Relaxed point defects in C3F4 (Pbcn)

Each is one defect in a periodic cell, named by the atoms that it adds and removes. Nearby atoms may have rearranged, and its site needn't be the most stable one. Unless it was free, the lattice is the bulk crystal's, which may come from another functional.

N in place of one C atom (C47F64N, charge -1), loosely relaxed in r2SCAN+rVV10:
112
Lattice="-7.9685 0 8.0402 7.9685 0 8.0402 -7.9685 9.9079 0" pbc="T T T"
F -8.547 9.585 1.159
C -4.417 4.164 1.567
N 0.637 1.636 2.005
C -3.922 2.869 1.999
C -0.026 0.343 2.202
C -3.518 4.167 2.513
C -0.438 1.586 2.671
F -4.752 6.995 2.817
F -7.327 9.319 2.936
F -10.704 9.761 3.249
F -1.214 2.395 3.346
F -2.762 4.831 3.358
F -6.605 2.655 4.597
F -5.206 5.068 4.71
F 2.711 0.054 4.823
F 1.287 2.604 4.804
F -6.728 7.517 4.775
F -0.791 0.398 5.285
F -3.197 2.884 5.251
F -8.832 5.409 5.339
F -0.751 5.403 5.309
F -11.167 7.858 5.261
F -3.222 7.853 5.298
C -7.468 3.315 5.434
C -4.457 0.758 5.564
C 3.527 0.758 5.582
C 0.48 3.255 5.61
C -4.463 5.707 5.572
C -7.527 8.154 5.594
C -7.86 4.518 5.944
C -3.984 2.05 6.034
C 3.955 2.081 6
C 0.01 4.545 6.077
C -4.006 6.997 6.058
C -7.989 9.446 6.06
C -3.534 0.745 6.488
C 4.501 0.81 6.451
C -0.456 3.244 6.521
C -3.558 5.701 6.514
C -8.447 8.151 6.521
C -0.42 8.206 6.496
F -7.058 5.535 6.634
C -8.082 3.238 6.657
F 0.741 0.406 6.823
F -4.716 2.907 6.806
F 3.193 2.899 6.825
F -12.692 7.847 6.81
F -4.772 7.859 6.822
F 0.77 5.393 6.859
F 5.344 0.179 7.234
F -2.742 0.073 7.298
F -1.264 2.575 7.31
F -10.711 5.043 7.332
F -2.757 5.035 7.321
F -9.244 7.509 7.338
F -1.232 7.574 7.321
F -7.415 3.038 7.898
F -5.242 9.787 8.737
F 1.258 2.386 8.804
F -5.366 4.738 8.83
F 2.751 4.825 8.8
F -6.743 7.281 8.783
F 1.255 7.34 8.814
F -13.229 9.773 8.8
F -3.203 2.017 9.236
F -0.776 4.517 9.236
F -3.245 6.961 9.246
F 4.859 2.064 9.269
F -11.181 6.979 9.318
F -8.705 9.466 9.297
F -8.933 4.6 9.403
C -4.453 9.12 9.545
C 0.468 1.719 9.619
C -4.526 4.104 9.608
C -7.548 6.663 9.618
C 0.443 6.662 9.596
C -12.418 9.13 9.604
C -3.977 2.832 10.049
C -0.012 5.354 10.031
C -4.008 7.818 10.014
C 0.024 0.419 10.073
C -8.076 5.396 10.109
C -11.952 7.838 10.077
C -0.46 1.706 10.54
C -3.561 4.148 10.489
C -0.491 6.641 10.509
C -11.492 9.138 10.527
C -3.536 9.111 10.474
C -8.439 6.725 10.569
F 3.294 1.965 10.762
F 0.754 4.498 10.776
F -4.781 6.978 10.787
F -7.165 9.472 10.83
F -4.631 1.934 10.862
F -7.327 4.528 10.878
F -1.29 2.341 11.323
F -2.752 4.842 11.257
F -1.306 7.29 11.309
F -10.696 9.801 11.332
F -9.191 7.432 11.389
F 2.723 0.099 12.787
F -5.242 5.06 12.805
F -6.666 7.471 12.833
F -0.696 0.38 13.215
F -3.375 2.958 13.209
C -4.423 5.705 13.608
C -7.459 8.166 13.622
C -7.909 9.489 14.035
C -3.957 6.993 14.071
C -3.501 5.694 14.535
F 0.827 0.439 14.775
F -1.368 2.639 15.018

N in place of one C atom (C47F64N, charge -3), loosely relaxed in r2SCAN+rVV10:
112
Lattice="-7.9685 0 8.0402 7.9685 0 8.0402 -7.9685 9.9079 0" pbc="T T T"
C -0.387 2.043 1.391
C -4.511 4.249 1.633
C -4.056 2.932 2.05
C -3.552 4.218 2.514
F -6.23 9.278 2.495
F -0.971 2.268 2.555
F -4.69 6.89 2.946
F -2.703 4.847 3.299
F -9.161 7.296 3.448
F -10.744 9.786 3.473
F 1.168 2.55 4.635
F -6.72 2.562 4.801
F -5.204 5.027 4.806
F -6.736 7.428 4.894
F -5.346 9.902 4.907
F -2.865 2.612 5.021
F -0.728 0.367 5.342
F -0.834 5.333 5.319
F -11.097 7.763 5.367
F -3.178 7.826 5.373
C -4.339 0.644 5.469
C 0.405 3.176 5.494
C 3.445 0.716 5.634
C -4.422 5.678 5.629
C -7.52 8.106 5.696
C -3.762 1.92 5.837
C -7.394 3.209 5.791
F -8.808 5.273 5.812
C 3.86 2.045 6.012
C -0.033 4.455 6.024
C -3.966 6.971 6.116
C -7.961 9.417 6.132
C -7.786 4.38 6.332
C -3.466 0.644 6.441
C 4.436 0.8 6.48
F -4.433 2.932 6.485
C -0.469 3.147 6.465
C -0.39 8.178 6.496
C -3.51 5.669 6.563
C -8.445 8.139 6.617
F -12.81 7.849 6.7
F 3.086 2.882 6.819
F 0.759 5.283 6.795
F 0.779 0.37 6.9
F -4.747 7.812 6.872
C -8.079 3.055 6.976
F -6.976 5.389 6.989
F 5.322 0.199 7.228
F -2.738 0.004 7.326
F -1.224 2.476 7.302
F -2.706 4.99 7.356
F -9.251 7.522 7.446
F -1.163 7.615 7.397
F -10.949 4.999 7.485
C -7.644 2.485 8.3
F -6.288 2.724 8.465
N -8.053 1.062 8.719
F -13.182 9.743 8.662
F 1.206 7.297 8.789
F -5.11 9.812 8.765
F 1.223 2.441 8.856
F 2.636 4.917 8.894
F -6.68 7.486 8.91
F -5.202 5.063 8.98
F -8.903 4.824 9.228
F -11.43 7.122 9.197
F 4.617 2.093 9.27
F -3.24 2.178 9.262
F -3.236 6.851 9.288
F -8.738 9.54 9.33
F -0.802 4.534 9.359
C 0.439 6.676 9.649
C -4.289 9.146 9.635
C 0.45 1.765 9.682
C -4.404 4.335 9.722
C -7.534 6.85 9.671
F -1.785 9.195 9.665
C -12.895 9.185 9.923
C 0 0.462 10.122
C -3.98 2.995 10.093
C -0.01 5.386 10.124
C -8.1 5.571 10.052
C -3.873 7.925 10.068
C -12.079 7.969 10.171
C -3.073 9.151 10.28
C -0.465 1.748 10.614
C -3.468 4.25 10.625
C -0.447 6.675 10.612
C -8.496 6.868 10.553
C -11.684 9.205 10.574
F -4.768 2.132 10.811
F -7.413 4.637 10.811
F 3.158 2.094 10.878
F 0.763 4.517 10.866
F -7.201 9.504 10.866
F -4.517 7.087 11.046
F -2.877 0.012 11.387
F -1.271 2.387 11.421
F -9.301 7.522 11.357
F -2.641 4.838 11.462
F -5.145 9.905 12.71
F -5.254 5.022 12.767
F -6.801 7.279 12.752
F -0.704 0.297 13.146
F -3.497 2.923 13.192
C -4.479 5.675 13.614
C -7.512 8.047 13.553
C -7.863 9.407 13.92
C -4.014 6.963 14.087
F 1.002 0.343 14.493
C -3.652 5.66 14.623
F -1.6 2.67 15.056

N in place of one C atom (C47F64N, atomic moments summing to 0.6 μB), loosely relaxed in r2SCAN+rVV10:
112
Lattice="-7.9685 0 8.0402 7.9685 0 8.0402 -7.9685 9.9079 0" pbc="T T T"
F -8.57 9.589 1.16
C -4.422 4.175 1.564
N 0.603 1.641 1.994
C -3.922 2.884 1.996
C -0.038 0.338 2.204
C -3.511 4.182 2.499
C -0.456 1.577 2.685
F -4.756 6.994 2.813
F -7.325 9.317 2.923
F -10.703 9.75 3.247
F -2.747 4.845 3.337
F -1.236 2.383 3.355
F -6.577 2.661 4.65
F -5.168 5.06 4.713
F 2.692 0.057 4.809
F 1.279 2.609 4.799
F -6.731 7.517 4.782
F -0.788 0.415 5.284
F -3.192 2.887 5.264
F -0.76 5.407 5.305
F -11.173 7.841 5.271
F -3.195 7.878 5.308
C -7.423 3.281 5.447
F -8.869 5.235 5.37
C -4.426 0.74 5.563
C 3.504 0.753 5.574
C 0.475 3.261 5.608
C -4.404 5.716 5.557
C -7.526 8.177 5.593
C -3.965 2.035 6.032
C 3.932 2.072 6.003
C -7.862 4.55 5.982
C 0.004 4.551 6.075
C -3.97 7.01 6.051
C -7.986 9.472 6.06
C -3.513 0.737 6.498
C 4.471 0.798 6.451
C -0.458 3.249 6.522
C -3.51 5.711 6.509
C -8.448 8.175 6.519
C -0.42 8.227 6.495
F -7.037 5.455 6.584
C -8.095 3.203 6.716
F 0.745 0.42 6.826
F -4.734 2.889 6.795
F 3.176 2.898 6.817
F -4.763 7.846 6.813
F -12.717 7.869 6.806
F 0.763 5.402 6.854
F 5.321 0.174 7.234
F -2.724 0.076 7.313
F -1.261 2.578 7.316
F -10.748 5.041 7.343
F -2.727 5.046 7.327
F -9.241 7.509 7.327
F -1.229 7.601 7.322
F -7.344 3.041 7.83
F -5.246 9.788 8.738
F 1.26 2.383 8.799
F -5.361 4.739 8.828
F 2.735 4.829 8.804
F -6.749 7.278 8.777
F 1.258 7.322 8.809
F -13.232 9.783 8.802
F -3.251 6.955 9.241
F -3.198 2.019 9.254
F 4.852 2.075 9.26
F -0.766 4.497 9.253
F -11.193 6.983 9.309
F -8.713 9.466 9.288
F -8.894 4.583 9.368
C -4.457 9.117 9.544
C 0.467 1.716 9.606
C -4.519 4.107 9.613
C -7.549 6.664 9.622
C 0.447 6.653 9.594
C -12.423 9.135 9.606
C -0.018 5.349 10.035
C -4.013 7.812 10.01
C 0.016 0.413 10.061
C -3.975 2.833 10.06
C -8.062 5.394 10.109
C -11.958 7.842 10.074
C -0.456 1.704 10.53
C -3.559 4.153 10.498
C -0.491 6.638 10.503
C -11.496 9.14 10.527
C -3.539 9.104 10.473
C -8.45 6.717 10.566
F 3.298 1.984 10.775
F 0.744 4.5 10.816
F -4.787 6.971 10.78
F -7.174 9.471 10.822
F -4.638 1.946 10.871
F -7.321 4.523 10.875
F -1.259 2.357 11.341
F -2.754 4.851 11.269
F -1.303 7.28 11.314
F -10.694 9.8 11.331
F -9.209 7.414 11.381
F 2.754 0.084 12.783
F -5.27 5.069 12.807
F -6.676 7.497 12.821
F -0.695 0.421 13.221
F -3.367 2.949 13.222
C -4.464 5.713 13.619
C -7.464 8.187 13.614
C -7.91 9.504 14.031
C -3.989 7.003 14.083
C -3.552 5.702 14.555
F 0.831 0.465 14.77
F -1.34 2.653 14.966

N in place of one C atom (C47F64N, charge -2, atomic moments summing to 0.6 μB), loosely relaxed in r2SCAN+rVV10:
112
Lattice="-7.9685 0 8.0402 7.9685 0 8.0402 -7.9685 9.9079 0" pbc="T T T"
C -4.452 4.174 1.538
C 0.049 0.135 1.766
N -0.526 1.296 2.013
C -1.082 2.345 1.974
C -4.074 2.847 1.962
C -3.46 4.098 2.385
F -7.154 9.511 2.74
F -4.704 7.01 2.785
F -2.591 4.712 3.145
F -10.713 9.83 3.32
F -0.539 3.032 4.241
F -6.608 2.52 4.673
F -5.086 5.013 4.654
F -6.682 7.545 4.727
F 2.68 0.123 4.877
F 1.385 2.601 5.161
F -3.173 2.841 5.203
F -0.79 0.361 5.321
F -11.212 7.832 5.269
F -3.148 7.848 5.257
F -8.775 5.285 5.441
C 0.144 3.207 5.47
F -0.872 5.485 5.467
C -4.35 5.674 5.512
C -4.43 0.738 5.606
C 3.519 0.792 5.64
C -7.374 3.211 5.567
C -7.495 8.144 5.571
C -3.924 2.038 6.022
C -7.766 4.427 6.036
C -3.93 6.971 5.998
C 4.028 2.09 6.053
C -7.987 9.417 6.075
C -0.076 4.486 6.18
C -3.486 0.738 6.506
C 4.505 0.788 6.495
C -3.479 5.687 6.486
C -8.425 8.092 6.483
C -0.453 8.105 6.484
F -6.954 5.496 6.62
C -0.463 3.283 6.696
F -4.729 7.826 6.746
F -4.637 2.917 6.8
C -7.935 3.173 6.813
F 0.88 5.402 6.768
F -12.75 7.818 6.803
F 0.714 0.334 6.895
F 3.36 2.953 6.881
F -9.186 2.596 7.172
F -2.697 0.064 7.318
F 5.33 0.108 7.266
F -10.783 5.006 7.301
F -9.217 7.408 7.275
F -1.254 7.459 7.301
F -2.75 5.053 7.368
F -1.355 2.628 7.506
F -7.218 2.969 8.038
F -5.204 4.921 8.678
F -13.225 9.77 8.735
F 1.274 2.361 8.811
F 2.716 4.899 8.825
F -6.655 7.612 8.786
F -5.21 9.799 8.762
F 1.238 7.285 8.851
F -8.806 4.947 8.974
F 4.474 1.926 9.157
F -3.384 1.987 9.294
F -11.122 7.047 9.307
F -3.159 7.027 9.306
F -0.781 9.092 9.32
F -0.773 4.465 9.369
F -8.758 9.493 9.35
C -4.505 4.207 9.525
C 0.46 1.733 9.62
C -7.445 6.899 9.565
C -12.423 9.155 9.571
C -4.422 9.158 9.588
C 0.463 6.6 9.665
C -7.972 5.575 9.846
C -4.145 2.888 10.022
C -0.004 0.452 10.098
C 0.019 5.293 10.122
C -11.924 7.88 10.056
C -3.954 7.868 10.06
C -0.459 1.747 10.549
C -3.619 4.16 10.484
F -7.24 4.603 10.463
C -8.353 6.826 10.496
C -11.522 9.198 10.515
C -3.522 9.168 10.536
C -0.438 6.582 10.61
F -4.982 2.085 10.759
F -4.727 7.003 10.808
F 3.143 2.056 10.853
F 0.814 4.445 10.851
F -7.194 9.504 10.864
F -1.266 2.4 11.345
F -2.805 4.791 11.303
F -10.765 9.895 11.33
F -1.237 7.233 11.427
F -9.153 7.424 11.357
F -5.27 5.049 12.731
F -6.682 7.46 12.804
F 2.724 0.066 12.86
F -3.249 2.906 13.231
F -0.76 0.324 13.257
C -4.488 5.679 13.571
C -7.491 8.105 13.611
C -4.022 6.958 14.06
C -7.969 9.405 14.053
C -3.577 5.659 14.509
F 0.746 0.352 14.83

N in place of one C atom (C47F64N, charge +1), loosely relaxed in HSE06:
112
Lattice="-7.9685 0 8.0402 7.9685 0 8.0402 -7.9685 9.9079 0" pbc="T T T"
F -8.617 9.757 1.146
C -4.452 4.177 1.601
N 0.591 1.71 2.09
C -3.971 2.9 2.074
C -0.066 0.415 2.218
C -3.48 4.199 2.464
F -4.661 7.03 2.705
C -0.464 1.631 2.772
F -7.39 9.351 2.876
F -2.636 4.857 3.203
F -10.691 9.701 3.279
F -1.244 2.41 3.445
F -4.969 5.09 4.649
F -6.457 7.769 4.684
F 2.693 0.167 4.756
F 1.269 2.605 4.844
F -7.555 5.567 4.889
F -11.228 7.752 5.232
F -0.71 0.436 5.328
F -0.835 5.297 5.331
F -3.117 7.909 5.334
F -2.979 2.837 5.403
C -8.294 4.691 5.437
C -4.274 5.748 5.534
C -7.318 8.296 5.504
C -4.32 0.772 5.592
C 3.488 0.813 5.553
C 0.479 3.235 5.666
F -6.481 3.329 5.8
C 3.911 2.105 6.026
C -7.753 3.575 6.012
C -3.894 7.043 6.044
C -3.749 1.982 6.14
C -0.029 4.51 6.104
C -7.886 9.506 6.058
C 4.433 0.824 6.442
C -8.266 8.148 6.381
C -0.46 8.144 6.443
C -3.384 0.629 6.48
C -3.436 5.756 6.526
C -0.418 3.21 6.603
F -12.866 7.97 6.628
F 3.164 2.908 6.834
F 0.71 5.4 6.835
F -4.726 7.849 6.772
F 0.759 0.412 6.908
F -14.726 9.885 6.875
C -8.4 2.826 6.973
F -4.398 2.796 7.021
F -9.025 7.342 7.078
F 5.289 0.2 7.204
F -10.611 9.775 7.233
F -1.263 7.583 7.3
F -1.166 2.536 7.426
F -2.688 5.116 7.37
F -11.03 5.153 7.479
F -7.74 2.034 7.69
F -5.39 4.571 8.723
F -6.684 7.269 8.693
F 1.27 7.311 8.768
F -5.219 9.826 8.785
F 1.296 2.338 8.891
F 2.674 4.804 8.874
F -5.206 0.059 8.966
F -8.644 4.477 9.145
F -0.815 4.545 9.175
F -3.3 6.986 9.245
F -11.167 7.168 9.163
F 4.729 2.034 9.338
F -8.735 9.516 9.329
F -3.103 2.024 9.394
C -7.5 6.634 9.487
C 0.463 6.645 9.535
C -4.528 4.046 9.554
C -4.455 9.141 9.585
C 0.51 1.689 9.697
C -12.366 9.259 9.696
C -0.038 5.347 9.941
C -7.94 5.348 9.964
C -4.042 7.827 10.025
C -11.896 7.935 10.028
C 0.023 0.393 10.116
C -3.939 2.839 10.1
C -3.597 4.199 10.444
C -8.455 6.634 10.369
C -0.463 6.631 10.447
C -3.543 9.094 10.508
C -0.385 1.679 10.638
C -11.419 9.18 10.582
F 0.703 4.462 10.693
F -7.227 4.536 10.778
F -4.831 6.997 10.767
F -7.189 9.417 10.831
F 3.275 2.089 10.938
F -4.597 2.009 10.95
F -2.84 4.966 11.182
F -9.268 7.27 11.155
F -1.24 7.258 11.289
F -10.594 9.761 11.407
F -1.14 2.333 11.485
F -6.923 7.356 12.632
F 2.785 0.255 12.804
F -5.356 5.059 12.802
F -3.348 2.98 13.283
F -0.353 0.537 13.531
F -1.56 4.974 13.479
C -7.586 8.062 13.498
C -4.628 5.734 13.639
C -4.138 7.037 14.04
C -7.721 9.347 14.13
C -3.799 5.77 14.637
F -1.665 2.918 15.28

N in place of one C atom (C47F64N, atomic moments summing to 0.6 μB), relaxed in HSE06:
112
Lattice="-7.9685 0 8.0402 7.9685 0 8.0402 -7.9685 9.9079 0" pbc="T T T"
F -8.57 9.62 1.161
C -4.418 4.177 1.565
N 0.598 1.647 1.989
C -3.922 2.891 1.995
C -0.033 0.355 2.194
C -3.515 4.183 2.497
C -0.451 1.589 2.681
F -4.758 7.02 2.801
F -7.333 9.342 2.913
F -10.71 9.741 3.244
F -2.756 4.835 3.33
F -1.227 2.378 3.353
F -6.588 2.662 4.664
F -5.15 5.069 4.715
F 2.703 0.07 4.811
F 1.265 2.615 4.802
F -6.744 7.519 4.788
F -0.778 0.394 5.295
F -3.189 2.862 5.276
F -0.757 5.384 5.311
F -11.173 7.818 5.281
F -3.192 7.856 5.315
C -7.438 3.266 5.446
F -8.867 5.217 5.383
C -4.418 0.738 5.563
C 3.507 0.754 5.575
C 0.471 3.259 5.609
C -4.394 5.714 5.557
C -7.528 8.172 5.597
C -3.962 2.026 6.033
C 3.936 2.065 6.004
C -7.871 4.531 5.98
C -3.964 7.002 6.049
C 0.004 4.544 6.073
C -7.982 9.463 6.061
C -3.515 0.733 6.495
C 4.465 0.796 6.451
C -0.452 3.248 6.522
C -3.509 5.708 6.506
C -8.442 8.172 6.518
C -0.417 8.225 6.498
F -7.053 5.425 6.573
C -8.081 3.202 6.731
F 0.747 0.395 6.819
F -4.725 2.866 6.791
F 3.183 2.874 6.811
F 0.761 5.38 6.845
F -12.712 7.848 6.797
F -4.754 7.823 6.804
F 5.305 0.179 7.232
F -2.738 0.079 7.31
F -1.249 2.587 7.311
F -10.766 5.043 7.336
F -2.738 5.052 7.324
F -9.23 7.518 7.321
F -1.218 7.611 7.322
F -7.341 3.033 7.828
F -5.229 9.783 8.745
F 1.251 2.372 8.805
F -5.35 4.732 8.834
F 2.747 4.824 8.81
F -6.758 7.268 8.778
F 1.245 7.311 8.816
F -13.223 9.786 8.808
F -3.206 2.045 9.263
F 4.85 2.096 9.266
F -0.766 4.516 9.265
F -11.202 7.011 9.311
F -3.254 6.978 9.25
F -8.716 9.49 9.295
F -8.885 4.602 9.368
C -4.451 9.12 9.549
C 0.462 1.716 9.606
C -4.515 4.111 9.617
C -7.553 6.665 9.617
C 0.439 6.652 9.596
C -12.423 9.142 9.608
C -0.021 5.356 10.039
C -4.012 7.821 10.012
C 0.013 0.421 10.06
C -3.98 2.843 10.062
C -8.059 5.4 10.103
C -11.963 7.854 10.071
C -0.453 1.707 10.528
C -3.564 4.155 10.499
C -0.491 6.639 10.502
C -11.503 9.144 10.525
C -3.54 9.105 10.474
C -8.446 6.716 10.557
F 3.301 2.007 10.764
F 0.739 4.524 10.813
F -4.784 6.994 10.774
F -7.183 9.492 10.814
F -4.652 1.97 10.858
F -7.319 4.541 10.859
F -1.245 2.35 11.336
F -2.765 4.843 11.267
F -1.292 7.273 11.311
F -10.707 9.791 11.326
F -9.199 7.404 11.367
F 2.769 0.094 12.784
F -5.261 5.079 12.809
F -6.696 7.503 12.824
F -0.694 0.404 13.241
F -3.361 2.929 13.235
C -4.463 5.712 13.619
C -7.471 8.184 13.618
C -7.911 9.495 14.036
C -3.989 6.995 14.082
C -3.56 5.698 14.553
F 0.829 0.44 14.77
F -1.317 2.661 14.97

N in place of one C atom (C47F64N, charge -1), loosely relaxed in HSE06:
112
Lattice="-7.9685 0 8.0402 7.9685 0 8.0402 -7.9685 9.9079 0" pbc="T T T"
F -8.544 9.62 1.153
C -4.412 4.166 1.568
N 0.637 1.639 2.007
C -3.921 2.878 1.999
C -0.019 0.357 2.192
C -3.523 4.169 2.512
C -0.431 1.595 2.67
F -4.754 7.017 2.801
F -7.34 9.337 2.926
F -10.709 9.752 3.243
F -1.206 2.389 3.341
F -2.776 4.822 3.355
F -6.616 2.656 4.614
F -5.19 5.077 4.712
F 2.724 0.066 4.827
F 1.273 2.608 4.809
F -6.739 7.521 4.781
F -0.782 0.378 5.296
F -3.196 2.859 5.264
F -0.75 5.378 5.315
F -11.167 7.831 5.27
F -3.22 7.832 5.31
C -7.469 3.309 5.443
F -8.836 5.384 5.364
C -4.45 0.756 5.562
C 3.531 0.758 5.585
C 0.476 3.251 5.612
C -4.454 5.707 5.571
C -7.528 8.152 5.598
C -7.865 4.509 5.941
C -3.981 2.04 6.035
C 3.96 2.073 6
C 0.009 4.536 6.076
C -4.001 6.989 6.058
C -7.983 9.439 6.061
C -3.537 0.74 6.484
C 4.496 0.808 6.452
C -0.45 3.24 6.522
C -3.559 5.697 6.512
C -8.44 8.152 6.521
C -0.416 8.205 6.499
F -7.069 5.506 6.613
C -8.069 3.24 6.67
F 0.744 0.383 6.817
F -4.708 2.884 6.802
F 3.201 2.872 6.819
F 0.767 5.368 6.85
F -12.687 7.825 6.801
F -4.765 7.834 6.815
F 5.331 0.186 7.232
F -2.756 0.075 7.29
F -1.25 2.581 7.307
F -10.728 5.047 7.329
F -2.77 5.038 7.316
F -9.232 7.519 7.333
F -1.222 7.584 7.318
F -7.41 3.04 7.887
F -5.227 9.785 8.744
F 1.247 2.377 8.811
F -5.357 4.729 8.838
F 2.766 4.82 8.804
F -6.754 7.27 8.786
F 1.24 7.33 8.818
F -13.216 9.776 8.804
F -3.21 2.043 9.245
F -0.777 4.537 9.243
F 4.858 2.088 9.277
F -11.192 7.004 9.32
F -3.25 6.983 9.255
F -8.705 9.491 9.302
F -8.927 4.619 9.406
C -4.448 9.124 9.55
C 0.462 1.72 9.62
C -4.522 4.107 9.613
C -7.555 6.664 9.615
C 0.436 6.661 9.597
C -12.417 9.136 9.605
C -0.016 5.359 10.031
C -4.008 7.827 10.014
C 0.021 0.428 10.072
C -3.981 2.839 10.052
C -8.077 5.404 10.108
C -11.957 7.849 10.073
C -0.456 1.709 10.538
C -3.563 4.148 10.489
C -0.489 6.639 10.508
C -11.5 9.141 10.525
C -3.538 9.113 10.474
C -8.438 6.726 10.563
F 3.296 1.99 10.755
F 0.748 4.518 10.768
F -4.778 7.002 10.778
F -7.174 9.493 10.822
F -4.643 1.959 10.852
F -7.331 4.545 10.864
F -1.278 2.335 11.32
F -2.761 4.834 11.254
F -1.294 7.279 11.306
F -10.708 9.79 11.328
F -9.181 7.426 11.378
F 2.737 0.108 12.788
F -5.232 5.067 12.809
F -6.686 7.476 12.838
F -0.696 0.368 13.232
F -3.369 2.937 13.219
C -4.421 5.702 13.609
C -7.466 8.164 13.626
C -7.912 9.48 14.036
C -3.958 6.983 14.071
C -3.508 5.691 14.534
F 0.822 0.414 14.771
F -1.344 2.657 15.009

N in place of one C atom (C47F64N, charge -2, atomic moments summing to 0.6 μB), loosely relaxed in HSE06:
112
Lattice="-7.9685 0 8.0402 7.9685 0 8.0402 -7.9685 9.9079 0" pbc="T T T"
C -4.446 4.179 1.547
C 0.051 0.152 1.778
N -0.52 1.317 2.019
C -1.076 2.359 1.985
C -4.073 2.857 1.972
C -3.463 4.101 2.392
F -7.16 9.538 2.743
F -4.707 7.036 2.779
F -2.599 4.707 3.148
F -10.72 9.819 3.317
F -0.526 3.018 4.252
F -6.619 2.527 4.681
F -5.073 5.026 4.652
F -6.696 7.551 4.729
F 2.691 0.13 4.872
F 1.375 2.614 5.158
F -3.173 2.815 5.207
F -0.783 0.342 5.321
F -11.207 7.807 5.278
F -3.15 7.826 5.263
C 0.143 3.206 5.466
F -8.779 5.255 5.463
F -0.865 5.463 5.488
C -4.348 5.676 5.51
C -4.423 0.734 5.602
C 3.523 0.79 5.632
C -7.376 3.212 5.567
C -7.501 8.142 5.568
C -3.921 2.026 6.02
C 4.031 2.081 6.045
C -7.768 4.422 6.036
C -3.93 6.967 5.995
C -7.985 9.41 6.07
C -0.073 4.48 6.18
C -3.488 0.732 6.501
C 4.501 0.785 6.485
C -3.487 5.687 6.482
C -8.422 8.093 6.478
C -0.446 8.104 6.48
F -6.96 5.47 6.604
C -0.463 3.282 6.691
F -4.727 7.806 6.732
F -4.631 2.889 6.793
C -7.934 3.171 6.81
F 0.881 5.37 6.758
F -12.742 7.796 6.793
F 0.716 0.312 6.882
F 3.363 2.929 6.865
F -9.172 2.606 7.164
F -2.71 0.066 7.311
F 5.316 0.112 7.253
F -10.798 5.007 7.295
F -9.208 7.42 7.267
F -1.242 7.47 7.292
F -2.769 5.06 7.362
F -1.352 2.64 7.491
F -7.224 2.96 8.016
F -5.199 4.91 8.693
F -13.208 9.769 8.742
F 1.263 2.354 8.818
F 2.732 4.898 8.839
F -6.668 7.595 8.792
F -5.195 9.795 8.769
F 1.232 7.272 8.857
F -8.814 4.954 8.989
F 4.478 1.949 9.179
F -3.393 2.008 9.314
F -3.164 7.049 9.314
F -11.127 7.07 9.319
F -0.763 9.124 9.319
F -0.774 4.487 9.379
F -8.759 9.519 9.351
C -4.505 4.207 9.536
C 0.451 1.737 9.62
C -7.453 6.89 9.563
C -12.417 9.159 9.575
C -4.416 9.161 9.593
C 0.461 6.6 9.667
C -7.978 5.574 9.849
C -4.152 2.895 10.029
C -0.011 0.462 10.096
C 0.017 5.301 10.123
C -11.926 7.889 10.059
C -3.955 7.875 10.061
C -0.46 1.752 10.546
C -3.628 4.159 10.492
F -7.25 4.613 10.462
C -8.352 6.818 10.494
C -11.524 9.199 10.516
C -3.524 9.168 10.536
C -0.432 6.586 10.608
F -4.994 2.108 10.753
F 0.808 4.467 10.846
F -4.727 7.026 10.8
F 3.142 2.082 10.851
F -7.208 9.528 10.856
F -1.26 2.398 11.339
F -2.818 4.779 11.305
F -10.773 9.883 11.328
F -1.221 7.232 11.422
F -9.14 7.409 11.351
F -5.256 5.061 12.732
F -6.695 7.465 12.802
F 2.739 0.071 12.861
F -3.242 2.884 13.236
F -0.752 0.305 13.267
C -4.482 5.68 13.57
C -7.493 8.103 13.609
C -4.017 6.952 14.059
C -7.963 9.397 14.051
C -3.58 5.656 14.506
F 0.753 0.327 14.822
